Relaxed crystal structures

CsCu5S3 (Pmma), relaxed in PBE:
{"group": "Pmma", "cell": {"a": 9.683, "b": 3.929, "c": 9.144}, "sites": [["Cs", "2e", 0.25, 0, 0.0583], ["Cu", "2f", 0.25, 0.5, 0.7113], ["Cu", "4i", 0.0811, 0, 0.6346], ["Cu", "4j", 0.1131, 0.5, 0.4242], ["S", "2e", 0.25, 0, 0.4531], ["S", "4j", 0.0296, 0.5, 0.7737]]}

Cu2B3S4 (P-3m1), relaxed in PBE:
{"group": "P-3m1", "cell": {"a": 6.592, "c": 7.24}, "sites": [["B", "6i", 0.5076, 0.4924, 0.1168], ["S", "6i", 0.8163, 0.1837, 0.2329], ["S", "2d", "1/3", "2/3", 0.2253], ["Cu", "2d", "2/3", "1/3", 0.473], ["Cu", "2c", 0, 0, 0.1867]]}

CuBS2 (P21/c), relaxed in PBE:
{"group": "P2_1/c", "cell": {"a": 6.422, "b": 5.941, "c": 6.288, "beta": 89.64}, "sites": [["B", "4e", 0.1438, 0.2045, 0.2336], ["Cu", "4e", 0.3373, 0.7156, 0.511], ["S", "4e", 0.3125, 0.2988, 0.4684], ["S", "4e", 0.1082, 0.6273, 0.7877]]}
